Relaxed structures: Y2S2Se

Shear strain was applied to Y2S2Se between [010] and [100]. The strain is the decrease of the right angle between them, in hundredths of a radian. Indices refer to the conventional cell of the ordered crystal (Immm). Only the atoms relaxed in the strained cells.

Y2S2Se (Immm), +2.25% shear strain between [010] and [100], relaxed in r2SCAN (VASP):
{"group": "C2/m", "cell": {"a": 6.651, "b": 12.733, "c": 4.034, "beta": 126.04}, "sites": [["S", "4h", 0, 0.3042, 0.5], ["Se", "2c", 0, 0, 0.5], ["Y", "4g", 0, 0.1604, 0]]}

Y2S2Se (Immm), +2.25% shear strain between [010] and [100], relaxed in PBEsol (Quantum ESPRESSO):
{"group": "C2/m", "cell": {"a": 6.583, "b": 12.564, "c": 3.984, "beta": 125.94}, "sites": [["S", "4h", 0, 0.3058, 0.5], ["Se", "2c", 0, 0, 0.5], ["Y", "4g", 0, 0.1611, 0]]}

Y2S2Se (Immm), +4.5% shear strain between [010] and [100], relaxed in r2SCAN (VASP):
{"group": "C2/m", "cell": {"a": 6.579, "b": 12.733, "c": 4.035, "beta": 125.21}, "sites": [["S", "4h", 0, 0.3043, 0.5], ["Se", "2c", 0, 0, 0.5], ["Y", "4g", 0, 0.1604, 0]]}

Y2S2Se (Immm), +4.5% shear strain between [010] and [100], relaxed in PBEsol (Quantum ESPRESSO):
{"group": "C2/m", "cell": {"a": 6.511, "b": 12.564, "c": 3.985, "beta": 125.11}, "sites": [["S", "4h", 0, 0.3058, 0.5], ["Se", "2c", 0, 0, 0.5], ["Y", "4g", 0, 0.161, 0]]}

Y2S2Se (Immm), +6.75% shear strain between [010] and [100], relaxed in r2SCAN (VASP):
{"group": "C2/m", "cell": {"a": 6.506, "b": 12.733, "c": 4.036, "beta": 124.37}, "sites": [["S", "4h", 0, 0.3043, 0.5], ["Se", "2c", 0, 0, 0.5], ["Y", "4g", 0, 0.1603, 0]]}

Y2S2Se (Immm), +6.75% shear strain between [010] and [100], relaxed in PBEsol (Quantum ESPRESSO):
{"group": "C2/m", "cell": {"a": 6.44, "b": 12.564, "c": 3.986, "beta": 124.27}, "sites": [["S", "4h", 0, 0.3059, 0.5], ["Se", "2c", 0, 0, 0.5], ["Y", "4g", 0, 0.161, 0]]}
